Relaxed structures: Pm-3m TmTl(111) on P-3m1 MgBr2(0001)

7 cells of TmTl(111) on 13 of MgBr2(0001), with [3-1-2] along [7-5-20]; the film is strained by −0.6% and −0.6% in the plane and +0.8% along its normal. The learned potential PET-MAD placed the film on the substrate, for up to three pairs of terminations. DFT then relaxed up to 6 Å on each side of the interface, with the rest of the substrate held and the rest of the film rigid, and the same atoms of each slab alone.

The interface (78 Br, 39 Mg, 42 Tl and 42 Tm atoms), relaxed in r2SCAN+rVV10:
201
Lattice="-3.8236 13.2454 0 -9.5591 -9.9341 0 0 0 44.8" pbc="T T F"
Br -9.557 -5.518 7.281
Br -5.733 -5.518 7.281
Br -11.469 -2.206 7.281
Br -7.645 -2.206 7.281
Br -3.821 -2.206 7.281
Br -9.557 1.105 7.281
Br -5.733 1.105 7.281
Br -1.91 1.105 7.281
Br -11.469 4.416 7.281
Br -7.645 4.416 7.281
Br -3.821 4.416 7.281
Br -5.733 7.728 7.281
Br -3.821 11.039 7.281
Mg -7.647 -6.62 8.784
Mg -9.559 -3.309 8.784
Mg -5.735 -3.309 8.784
Mg -11.471 0.002 8.784
Mg -7.647 0.002 8.784
Mg -3.823 0.002 8.784
Mg 0 0.002 8.784
Mg -9.559 3.314 8.784
Mg -5.735 3.314 8.784
Mg -1.912 3.314 8.784
Mg -7.647 6.625 8.784
Mg -3.823 6.625 8.784
Mg -5.735 9.937 8.784
Br -9.557 -7.725 10.279
Br -7.645 -4.414 10.279
Br -9.557 -1.103 10.279
Br -5.733 -1.103 10.279
Br -1.909 -1.103 10.279
Br -11.468 2.209 10.279
Br -7.645 2.209 10.279
Br -3.821 2.209 10.279
Br -9.557 5.52 10.279
Br -5.733 5.52 10.279
Br -1.909 5.52 10.279
Br -7.645 8.832 10.279
Br -3.821 8.832 10.279
Br -9.559 -5.519 13.539
Br -5.735 -5.519 13.539
Br -11.471 -2.208 13.539
Br -7.647 -2.208 13.539
Br -3.824 -2.208 13.539
Br -9.559 1.104 13.539
Br -5.735 1.104 13.539
Br -1.912 1.104 13.539
Br -11.471 4.415 13.539
Br -7.647 4.415 13.539
Br -3.824 4.415 13.539
Br -5.735 7.726 13.539
Br -3.824 11.038 13.539
Mg -7.647 -6.623 15.037
Mg -9.559 -3.311 15.037
Mg -5.735 -3.311 15.037
Mg -11.471 0 15.037
Mg -7.647 0 15.037
Mg -3.824 0 15.037
Mg 0 0 15.037
Mg -9.559 3.311 15.037
Mg -5.735 3.311 15.037
Mg -1.912 3.311 15.037
Mg -7.647 6.623 15.037
Mg -3.824 6.623 15.037
Mg -5.735 9.934 15.037
Br -9.559 -7.727 16.534
Br -7.647 -4.415 16.534
Br -9.559 -1.104 16.534
Br -5.735 -1.104 16.534
Br -1.912 -1.104 16.534
Br -11.471 2.208 16.534
Br -7.647 2.208 16.534
Br -3.824 2.208 16.534
Br -9.559 5.519 16.534
Br -5.735 5.519 16.534
Br -1.912 5.519 16.534
Br -7.647 8.83 16.534
Br -3.824 8.83 16.534
Br -5.726 -5.496 19.576
Br -11.527 4.398 19.639
Br -7.62 4.357 19.627
Br -9.61 -5.52 19.702
Br -11.472 -2.217 19.708
Br -7.634 -2.188 19.719
Br -9.557 1.066 19.694
Br -5.7 7.726 19.656
Br -3.797 -2.177 19.8
Br -3.821 4.38 19.795
Br -3.837 11.043 19.757
Br -5.72 1.074 19.854
Br -1.934 1.104 19.875
Mg -7.622 -6.612 21.079
Mg -9.58 3.313 21.104
Mg -7.656 6.604 21.054
Mg -5.739 -3.365 21.173
Mg -9.552 -3.309 21.204
Mg -11.467 -0.016 21.224
Mg -3.829 6.631 21.219
Mg -5.715 9.873 21.241
Mg -7.697 -0.02 21.273
Mg -13.336 3.308 21.266
Mg -5.786 3.332 21.263
Mg -1.889 3.351 21.317
Mg -3.826 -0.026 21.372
Br -9.555 5.524 22.537
Br -7.626 -4.46 22.639
Br -9.585 -1.133 22.742
Br -11.418 2.219 22.704
Br -7.736 2.221 22.743
Br -5.807 5.553 22.689
Br -7.65 8.742 22.661
Br -3.806 8.802 22.736
Br -9.474 -7.675 22.757
Br -5.771 -1.189 22.812
Br -1.854 -1.148 22.832
Br -1.907 5.58 22.772
Br -3.852 2.24 22.853
Tm -11.469 -2.546 25.747
Tm -9.274 2.182 25.746
Tm -8.519 -6.803 25.779
Tm -6.278 -2.015 25.812
Tm -7.074 6.945 25.755
Tm -4.946 11.671 25.83
Tm -4.085 2.657 25.873
Tl -8.731 -3.785 26.242
Tl -11.754 0.46 26.247
Tl -9.564 5.202 26.178
Tl -3.567 -3.316 26.264
Tl -6.556 0.96 26.294
Tl -1.375 1.396 26.312
Tl -4.357 5.664 26.267
Tm -6.018 -5.09 27.587
Tm -9.038 -0.808 27.62
Tm -11.987 3.443 27.611
Tm -6.86 3.95 27.615
Tm -1.628 4.416 27.647
Tm -4.638 8.645 27.62
Tm -3.837 -0.347 27.674
Tl -8.46 -6.82 28.825
Tl -11.479 -2.548 28.821
Tl -6.309 -2.099 28.844
Tl -9.289 2.185 28.814
Tl -7.123 6.917 28.813
Tl -4.115 2.667 28.877
Tl -4.913 11.628 28.857
Tm -8.751 -3.823 29.861
Tm -3.573 -3.352 29.859
Tm -11.754 0.444 29.865
Tm -6.578 0.915 29.859
Tm -1.371 1.386 29.856
Tm -9.571 5.174 29.863
Tm -4.393 5.653 29.861
Tl -6.03 -5.086 30.965
Tl -9.035 -0.829 30.965
Tl -3.846 -0.356 30.965
Tl -12.039 3.429 30.965
Tl -6.85 3.902 30.965
Tl -1.661 4.375 30.965
Tl -4.665 8.632 30.965
Tm -8.489 -6.821 32.044
Tm -11.493 -2.563 32.044
Tm -6.304 -2.09 32.044
Tm -9.308 2.167 32.044
Tm -4.119 2.64 32.044
Tm -7.123 6.898 32.044
Tm -4.938 11.628 32.044
Tl -8.763 -3.823 33.181
Tl -3.574 -3.35 33.181
Tl -11.767 0.434 33.181
Tl -6.578 0.907 33.181
Tl -1.389 1.38 33.181
Tl -9.582 5.165 33.181
Tl -4.393 5.638 33.181
Tm -6.03 -5.09 34.257
Tm -9.034 -0.832 34.257
Tm -3.845 -0.359 34.257
Tm -12.039 3.425 34.257
Tm -6.849 3.898 34.257
Tm -1.66 4.372 34.257
Tm -4.665 8.629 34.257
Tl -8.49 -6.824 35.621
Tl -11.494 -2.567 35.621
Tl -6.305 -2.094 35.621
Tl -9.309 2.164 35.621
Tl -4.12 2.637 35.621
Tl -7.124 6.894 35.621
Tl -4.939 11.625 35.621
Tm -8.762 -3.823 36.537
Tm -3.573 -3.35 36.537
Tm -11.767 0.435 36.537
Tm -6.577 0.908 36.537
Tm -1.388 1.381 36.537
Tm -9.582 5.165 36.537
Tm -4.393 5.638 36.537
Tl -6.035 -5.082 37.481
Tl -9.039 -0.825 37.481
Tl -3.85 -0.352 37.481
Tl -12.043 3.433 37.481
Tl -6.854 3.906 37.481
Tl -1.665 4.379 37.481
Tl -4.669 8.636 37.481

The strained slab of Pm-3m TmTl(111) alone (42 Tl and 42 Tm atoms), relaxed in r2SCAN+rVV10:
84
Lattice="-3.8236 13.2454 0 -9.5591 -9.9341 0 0 0 25.6" pbc="T T F"
Tm -8.471 -6.775 7.058
Tm -11.475 -2.517 7.057
Tm -6.287 -2.045 7.056
Tm -9.29 2.212 7.057
Tm -4.101 2.686 7.057
Tm -7.106 6.943 7.056
Tm -4.92 11.674 7.057
Tl -8.744 -3.778 7.478
Tl -3.555 -3.304 7.475
Tl -11.749 0.48 7.478
Tl -6.559 0.953 7.477
Tl -1.37 1.426 7.478
Tl -9.563 5.21 7.476
Tl -4.374 5.683 7.476
Tm -6.009 -5.053 8.859
Tm -9.014 -0.796 8.86
Tm -3.826 -0.324 8.859
Tm -12.018 3.461 8.86
Tm -6.829 3.935 8.859
Tm -1.64 4.408 8.86
Tm -4.645 8.665 8.859
Tl -8.47 -6.795 10.101
Tl -11.476 -2.537 10.101
Tl -6.286 -2.065 10.101
Tl -9.29 2.193 10.101
Tl -4.101 2.666 10.101
Tl -7.106 6.924 10.101
Tl -4.921 11.654 10.101
Tm -8.748 -3.798 11.102
Tm -3.559 -3.325 11.103
Tm -11.752 0.46 11.103
Tm -6.563 0.933 11.103
Tm -1.374 1.406 11.102
Tm -9.567 5.19 11.103
Tm -4.378 5.663 11.102
Tl -6.02 -5.063 12.223
Tl -9.025 -0.806 12.223
Tl -3.836 -0.333 12.223
Tl -12.029 3.452 12.223
Tl -6.84 3.925 12.223
Tl -1.651 4.398 12.223
Tl -4.655 8.655 12.223
Tm -8.479 -6.798 13.302
Tm -11.483 -2.54 13.302
Tm -6.294 -2.067 13.302
Tm -9.298 2.19 13.302
Tm -4.109 2.663 13.302
Tm -7.113 6.921 13.302
Tm -4.928 11.651 13.302
Tl -8.753 -3.8 14.439
Tl -3.563 -3.327 14.439
Tl -11.757 0.457 14.439
Tl -6.568 0.931 14.439
Tl -1.379 1.404 14.439
Tl -9.572 5.188 14.439
Tl -4.383 5.661 14.439
Tm -6.02 -5.066 15.515
Tm -9.024 -0.809 15.515
Tm -3.835 -0.336 15.515
Tm -12.029 3.449 15.515
Tm -6.839 3.922 15.515
Tm -1.65 4.395 15.515
Tm -4.654 8.652 15.515
Tl -8.48 -6.801 16.879
Tl -11.484 -2.544 16.879
Tl -6.295 -2.071 16.879
Tl -9.299 2.187 16.879
Tl -4.11 2.66 16.879
Tl -7.114 6.917 16.879
Tl -4.929 11.648 16.879
Tm -8.752 -3.8 17.795
Tm -3.563 -3.327 17.795
Tm -11.757 0.458 17.795
Tm -6.567 0.931 17.795
Tm -1.378 1.404 17.795
Tm -9.572 5.188 17.795
Tm -4.382 5.661 17.795
Tl -6.024 -5.059 18.74
Tl -9.029 -0.801 18.74
Tl -3.84 -0.328 18.74
Tl -12.033 3.456 18.74
Tl -6.844 3.929 18.74
Tl -1.655 4.402 18.74
Tl -4.659 8.66 18.74

The interface (78 Br, 39 Mg, 42 Tl and 42 Tm atoms), relaxed in r2SCAN+rVV10:
201
Lattice="-3.8236 13.2454 0 -9.5591 -9.9341 0 0 0 44.8" pbc="T T F"
Br -9.557 -5.518 7.158
Br -5.733 -5.518 7.158
Br -11.469 -2.206 7.158
Br -7.645 -2.206 7.158
Br -3.821 -2.206 7.158
Br -9.557 1.105 7.158
Br -5.733 1.105 7.158
Br -1.91 1.105 7.158
Br -11.469 4.416 7.158
Br -7.645 4.416 7.158
Br -3.821 4.416 7.158
Br -5.733 7.728 7.158
Br -3.821 11.039 7.158
Mg -7.647 -6.62 8.661
Mg -9.559 -3.309 8.661
Mg -5.735 -3.309 8.661
Mg -11.471 0.002 8.661
Mg -7.647 0.002 8.661
Mg -3.823 0.002 8.661
Mg 0 0.002 8.661
Mg -9.559 3.314 8.661
Mg -5.735 3.314 8.661
Mg -1.912 3.314 8.661
Mg -7.647 6.625 8.661
Mg -3.823 6.625 8.661
Mg -5.735 9.937 8.661
Br -9.557 -7.725 10.156
Br -7.645 -4.414 10.156
Br -9.557 -1.103 10.156
Br -5.733 -1.103 10.156
Br -1.909 -1.103 10.156
Br -11.468 2.209 10.156
Br -7.645 2.209 10.156
Br -3.821 2.209 10.156
Br -9.557 5.52 10.156
Br -5.733 5.52 10.156
Br -1.909 5.52 10.156
Br -7.645 8.832 10.156
Br -3.821 8.832 10.156
Br -9.559 -5.519 13.416
Br -5.735 -5.519 13.416
Br -11.471 -2.208 13.416
Br -7.647 -2.208 13.416
Br -3.824 -2.208 13.416
Br -9.559 1.104 13.416
Br -5.735 1.104 13.416
Br -1.912 1.104 13.416
Br -11.471 4.415 13.416
Br -7.647 4.415 13.416
Br -3.824 4.415 13.416
Br -5.735 7.726 13.416
Br -3.824 11.038 13.416
Mg -7.647 -6.623 14.913
Mg -9.559 -3.311 14.913
Mg -5.735 -3.311 14.913
Mg -11.471 0 14.913
Mg -7.647 0 14.913
Mg -3.824 0 14.913
Mg 0 0 14.913
Mg -9.559 3.311 14.913
Mg -5.735 3.311 14.913
Mg -1.912 3.311 14.913
Mg -7.647 6.623 14.913
Mg -3.824 6.623 14.913
Mg -5.735 9.934 14.913
Br -9.559 -7.727 16.411
Br -7.647 -4.415 16.411
Br -9.559 -1.104 16.411
Br -5.735 -1.104 16.411
Br -1.912 -1.104 16.411
Br -11.471 2.208 16.411
Br -7.647 2.208 16.411
Br -3.824 2.208 16.411
Br -9.559 5.519 16.411
Br -5.735 5.519 16.411
Br -1.912 5.519 16.411
Br -7.647 8.83 16.411
Br -3.824 8.83 16.411
Br -9.571 -5.566 19.531
Br -11.509 -2.193 19.52
Br -7.618 -2.203 19.499
Br -5.715 -5.547 19.58
Br -3.789 -2.197 19.635
Br -9.563 1.134 19.574
Br -5.703 1.115 19.615
Br -11.482 4.388 19.636
Br -7.644 4.412 19.639
Br -3.845 4.399 19.605
Br -5.751 7.737 19.63
Br -3.851 11.058 19.649
Br -1.909 1.075 19.663
Mg -9.562 -3.314 20.931
Mg -5.737 -3.324 21.038
Mg -7.643 -0.004 21.025
Mg -7.648 -6.628 21.065
Mg -11.466 -0.003 21.055
Mg -9.552 3.307 21.136
Mg -5.736 3.312 21.146
Mg -1.918 3.315 21.092
Mg -7.65 6.614 21.14
Mg -3.828 6.624 21.074
Mg -3.829 -0.001 21.164
Mg -13.376 3.308 21.186
Mg -5.738 9.924 21.167
Br -7.686 -4.394 22.478
Br -9.544 -1.144 22.468
Br -1.875 5.555 22.506
Br -9.56 -7.683 22.614
Br -5.78 -1.141 22.564
Br -11.444 2.172 22.632
Br -7.647 2.16 22.605
Br -3.817 2.221 22.647
Br -9.584 5.528 22.622
Br -5.715 5.53 22.631
Br -7.686 8.826 22.617
Br -3.78 8.816 22.599
Br -1.919 -1.114 22.695
Tl -7.757 4.218 25.929
Tl -5.586 8.948 25.945
Tl -6.928 -4.796 25.967
Tl -9.941 -0.518 25.971
Tl -4.749 -0.033 25.957
Tl -12.937 3.725 25.951
Tl -2.58 4.676 25.958
Tm -2.025 -1.311 26.848
Tm -9.402 -6.538 26.993
Tm -7.198 -1.802 27.016
Tm -10.22 2.455 26.983
Tm -5.022 2.937 26.979
Tm -8.03 7.204 26.99
Tm -2.848 7.676 26.997
Tl -9.672 -3.536 27.787
Tl -4.449 -3.044 27.816
Tl -7.48 1.202 27.802
Tl -2.3 1.654 27.801
Tl -10.484 5.451 27.796
Tl -5.302 5.929 27.808
Tl -3.14 10.677 27.793
Tm -6.934 -4.794 29.133
Tm -9.95 -0.535 29.131
Tm -4.741 -0.064 29.143
Tm -12.955 3.716 29.139
Tm -7.756 4.192 29.122
Tm -2.565 4.661 29.132
Tm -5.567 8.933 29.138
Tl -2.023 -1.329 30.131
Tl -9.394 -6.531 30.176
Tl -7.218 -1.798 30.185
Tl -10.215 2.457 30.171
Tl -5.03 2.933 30.168
Tl -8.032 7.184 30.172
Tl -2.842 7.656 30.177
Tm -9.676 -3.545 31.221
Tm -4.487 -3.072 31.221
Tm -7.491 1.186 31.221
Tm -2.301 1.659 31.221
Tm -10.495 5.443 31.221
Tm -5.306 5.916 31.221
Tm -3.121 10.647 31.221
Tl -6.944 -4.806 32.3
Tl -9.949 -0.549 32.3
Tl -4.76 -0.076 32.3
Tl -12.953 3.709 32.3
Tl -7.764 4.182 32.3
Tl -2.575 4.655 32.3
Tl -5.579 8.912 32.3
Tm -9.401 -6.542 33.455
Tm -7.216 -1.811 33.455
Tm -2.027 -1.338 33.455
Tm -10.22 2.446 33.455
Tm -5.031 2.919 33.455
Tm -8.035 7.177 33.455
Tm -2.846 7.65 33.455
Tl -9.675 -3.543 34.495
Tl -4.485 -3.07 34.495
Tl -7.49 1.187 34.495
Tl -2.3 1.66 34.495
Tl -10.494 5.445 34.495
Tl -5.305 5.918 34.495
Tl -3.12 10.648 34.495
Tm -6.942 -4.807 35.691
Tm -9.946 -0.55 35.691
Tm -4.757 -0.076 35.691
Tm -12.95 3.708 35.691
Tm -7.761 4.181 35.691
Tm -2.572 4.654 35.691
Tm -5.576 8.912 35.691
Tl -9.401 -6.54 37.081
Tl -7.216 -1.809 37.081
Tl -2.027 -1.336 37.081
Tl -10.22 2.448 37.081
Tl -5.031 2.921 37.081
Tl -8.035 7.179 37.081
Tl -2.846 7.652 37.081
Tm -9.676 -3.544 37.641
Tm -4.487 -3.071 37.641
Tm -7.491 1.187 37.641
Tm -2.302 1.66 37.641
Tm -10.495 5.444 37.641
Tm -5.306 5.917 37.641
Tm -3.121 10.648 37.641

The strained slab of Pm-3m TmTl(111) alone (42 Tl and 42 Tm atoms), relaxed in r2SCAN+rVV10:
84
Lattice="-3.8236 13.2454 0 -9.5591 -9.9341 0 0 0 25.6" pbc="T T F"
Tl -6.937 -4.776 7.012
Tl -9.939 -0.52 7.011
Tl -4.751 -0.044 7.013
Tl -12.945 3.736 7.012
Tl -7.756 4.214 7.013
Tl -2.566 4.683 7.011
Tl -5.57 8.942 7.013
Tm -9.394 -6.525 8.086
Tm -7.207 -1.792 8.084
Tm -2.021 -1.32 8.084
Tm -10.212 2.464 8.085
Tm -5.025 2.939 8.084
Tm -8.029 7.198 8.083
Tm -2.839 7.667 8.085
Tl -9.665 -3.529 8.883
Tl -4.476 -3.055 8.893
Tl -7.481 1.202 8.89
Tl -2.293 1.675 8.887
Tl -10.484 5.459 8.888
Tl -5.297 5.933 8.888
Tl -3.111 10.663 8.885
Tm -6.932 -4.79 10.221
Tm -9.936 -0.533 10.22
Tm -4.747 -0.058 10.222
Tm -12.94 3.725 10.22
Tm -7.751 4.199 10.221
Tm -2.561 4.672 10.22
Tm -5.565 8.929 10.221
Tl -9.392 -6.524 11.274
Tl -7.208 -1.794 11.274
Tl -2.017 -1.32 11.274
Tl -10.212 2.463 11.274
Tl -5.021 2.938 11.274
Tl -8.026 7.194 11.274
Tl -2.836 7.667 11.274
Tm -9.667 -3.533 12.322
Tm -4.478 -3.06 12.322
Tm -7.482 1.197 12.322
Tm -2.293 1.67 12.322
Tm -10.487 5.455 12.322
Tm -5.298 5.928 12.322
Tm -3.113 10.658 12.322
Tl -6.936 -4.795 13.401
Tl -9.941 -0.537 13.401
Tl -4.751 -0.064 13.401
Tl -12.945 3.72 13.401
Tl -7.756 4.193 13.401
Tl -2.566 4.666 13.401
Tl -5.571 8.924 13.401
Tm -9.393 -6.53 14.557
Tm -7.208 -1.8 14.557
Tm -2.019 -1.327 14.557
Tm -10.212 2.458 14.557
Tm -5.023 2.931 14.557
Tm -8.027 7.188 14.557
Tm -2.838 7.661 14.557
Tl -9.666 -3.532 15.597
Tl -4.477 -3.059 15.597
Tl -7.481 1.198 15.597
Tl -2.292 1.672 15.597
Tl -10.486 5.456 15.597
Tl -5.296 5.929 15.597
Tl -3.111 10.66 15.597
Tm -6.933 -4.795 16.792
Tm -9.938 -0.538 16.792
Tm -4.748 -0.065 16.792
Tm -12.942 3.719 16.792
Tm -7.753 4.192 16.792
Tm -2.563 4.665 16.792
Tm -5.568 8.923 16.792
Tl -9.393 -6.528 18.183
Tl -7.208 -1.798 18.183
Tl -2.018 -1.325 18.183
Tl -10.212 2.46 18.183
Tl -5.023 2.933 18.183
Tl -8.027 7.19 18.183
Tl -2.838 7.663 18.183
Tm -9.668 -3.532 18.743
Tm -4.478 -3.059 18.743
Tm -7.483 1.198 18.743
Tm -2.293 1.671 18.743
Tm -10.487 5.456 18.743
Tm -5.298 5.929 18.743
Tm -3.113 10.659 18.743
